Relaxed structures: In0.1875Ga0.8125As0.25Sb0.75/In0.0625Al0.9375As0.0625Sb0.9375 on In0.0625Al0.9375As0.0625Sb0.9375(001)

Each layer is strained to the substrate's lattice, and an alloy is one quasirandom cell.

Bulk In0.1875Ga0.8125As0.25Sb0.75, strained in its (001) plane (4 As, 13 Ga, 3 In and 12 Sb atoms), relaxed in r2SCAN+rVV10:
32
Lattice="8.7059 0 0 0 8.7059 0 0 0 11.9907" pbc="T T T"
Ga 0.026 4.233 0.637
In 0.112 0.112 0.731
Ga 4.332 4.214 0.677
Ga 4.243 0.133 0.764
Sb 6.54 4.214 2.117
Sb 6.458 0.139 2.222
Sb 2.175 4.314 2.201
As 2.251 0.056 2.304
Ga 2.216 6.604 3.627
Ga 2.125 2.125 3.741
In 6.5 6.5 3.689
Ga 6.603 2.212 3.819
As 0.023 2.251 5.139
Sb 4.347 2.177 5.245
Sb 0.107 6.459 5.215
Sb 4.256 6.544 5.325
In 0.011 0.125 6.707
Ga 0.034 4.227 6.674
Ga 4.337 0.043 6.807
Ga 4.323 4.321 6.769
Sb 6.532 4.307 8.241
Sb 2.171 4.287 8.266
Sb 2.236 0.049 8.377
Sb 6.464 0.035 8.353
Ga 2.188 6.489 9.727
Ga 6.507 6.506 9.751
Ga 2.197 2.206 9.894
Ga 6.489 2.191 9.902
As 0.02 2.248 11.163
Sb 0.009 6.456 11.2
As 4.311 2.172 11.268
Sb 4.329 6.524 11.299

Bulk In0.0625Al0.9375As0.0625Sb0.9375, strained in its (001) plane (In0.0625Al0.9375As0.0625Sb0.9375), relaxed in r2SCAN+rVV10:
{"group": "Pm", "cell": {"a": 8.706, "b": 8.706, "c": 12.309, "beta": 90.0}, "sites": [["Al", "1a", 0.0123, 0, 0.5553], ["Al", "1a", 0.4879, 0, 0.5551], ["Al", "1a", 0.4999, 0, 0.063], ["Al", "1b", 0.0008, 0.5, 0.5625], ["Al", "1b", 0.0019, 0.5, 0.0649], ["Al", "1b", 0.4982, 0.5, 0.0648], ["Al", "1b", 0.4993, 0.5, 0.5624], ["Al", "2c", 0.2513, 0.2519, 0.8106], ["Al", "2c", 0.2517, 0.2388, 0.3214], ["Al", "2c", 0.7482, 0.2505, 0.3142], ["Al", "2c", 0.7487, 0.2501, 0.8086], ["As", "1a", 0.2502, 0, 0.4377], ["In", "1a", 0.9998, 0, 0.0625], ["Sb", "1a", 0.2596, 0, 0.9315], ["Sb", "1a", 0.7402, 0, 0.9313], ["Sb", "1a", 0.7501, 0, 0.4382], ["Sb", "1b", 0.25, 0.5, 0.9377], ["Sb", "1b", 0.2511, 0.5, 0.4382], ["Sb", "1b", 0.7489, 0.5, 0.4391], ["Sb", "1b", 0.7501, 0.5, 0.9377], ["Sb", "2c", 0.002, 0.2476, 0.6849], ["Sb", "2c", 0.0026, 0.2574, 0.196], ["Sb", "2c", 0.4974, 0.248, 0.19], ["Sb", "2c", 0.498, 0.2487, 0.6834]]}

A superlattice of the two layers (22 Al, 8 As, 19 Ga, 7 In and 40 Sb atoms), relaxed in r2SCAN:
96
Lattice="8.7059 0 0 0 8.7059 0 0 0 36.4461" pbc="T T T"
Ga 0.037 4.242 0.589
In 0.114 0.102 0.68
Ga 4.33 4.303 0.725
Ga 4.23 0.062 0.826
Sb 6.568 4.227 2.113
Sb 6.482 0.13 2.224
Sb 2.154 4.327 2.209
As 2.219 0.043 2.317
Ga 2.12 2.127 3.741
In 6.532 6.499 3.706
Ga 2.183 6.604 3.652
Ga 6.616 2.214 3.808
As 0.024 2.251 5.148
Sb 4.353 2.176 5.236
Sb 0.108 6.456 5.264
Sb 4.259 6.542 5.313
In 0.01 0.133 6.727
Ga 0.038 4.216 6.698
Ga 4.339 0.042 6.804
Ga 4.326 4.321 6.766
Sb 2.18 4.284 8.276
Sb 6.53 4.307 8.25
Sb 6.459 0.034 8.361
Sb 2.243 0.05 8.382
Ga 2.193 6.489 9.735
Ga 6.507 6.504 9.764
Ga 2.201 2.203 9.904
Ga 6.493 2.191 9.905
As 0.022 2.246 11.177
Sb 0.012 6.455 11.208
As 4.316 2.17 11.273
Sb 4.333 6.523 11.311
Ga 0.026 4.232 12.641
In 0.104 0.107 12.738
Ga 4.335 4.207 12.674
Ga 4.247 0.139 12.761
Sb 6.538 4.213 14.124
Sb 6.45 0.141 14.234
Sb 2.18 4.316 14.196
As 2.259 0.059 14.295
Ga 2.23 6.611 15.618
Ga 2.132 2.125 15.735
In 6.474 6.498 15.699
Ga 6.607 2.213 15.833
As 0.037 2.238 17.14
Sb 0.114 6.458 17.176
Sb 4.342 2.186 17.267
Sb 4.238 6.535 17.364
Al 0.051 4.225 18.639
In 0.018 0.095 18.692
Al 4.332 0.051 18.846
Al 4.309 4.313 18.847
Sb 6.594 4.309 20.248
Sb 2.112 4.287 20.342
Sb 6.498 0.035 20.372
Sb 2.205 0.053 20.418
Al 2.148 6.508 21.818
Al 6.558 6.498 21.79
Al 6.639 2.201 21.916
Al 2.065 2.188 21.98
Sb 4.36 6.512 23.314
Sb 4.366 2.189 23.36
As 8.69 2.18 23.382
Sb 8.699 6.526 23.368
Al 8.698 0.103 24.803
Al 8.7 4.251 24.809
Al 4.356 4.357 24.87
Al 4.359 8.699 24.862
Sb 2.16 0.015 26.378
Sb 6.545 0.014 26.384
Sb 2.17 4.339 26.367
Sb 6.534 4.34 26.373
Al 2.19 2.187 27.93
Al 6.514 2.185 27.926
Al 2.175 6.521 27.905
Al 6.528 6.522 27.901
Sb 8.701 2.262 29.429
Sb 8.699 6.443 29.412
Sb 4.356 2.171 29.485
Sb 4.357 6.54 29.477
Al 4.366 4.345 31.019
Al 8.688 4.364 31.048
In 8.7 8.695 31.036
Al 4.357 0.015 31.052
Sb 2.187 4.353 32.547
Sb 6.514 4.347 32.614
Sb 2.249 0.01 32.661
Sb 6.457 0.02 32.684
Al 2.091 2.216 34.139
Al 2.222 6.5 34.118
Al 6.607 2.194 34.218
Al 6.481 6.526 34.165
As 0.036 2.25 35.536
Sb 4.305 2.168 35.644
Sb 0.019 6.456 35.581
Sb 4.328 6.546 35.758
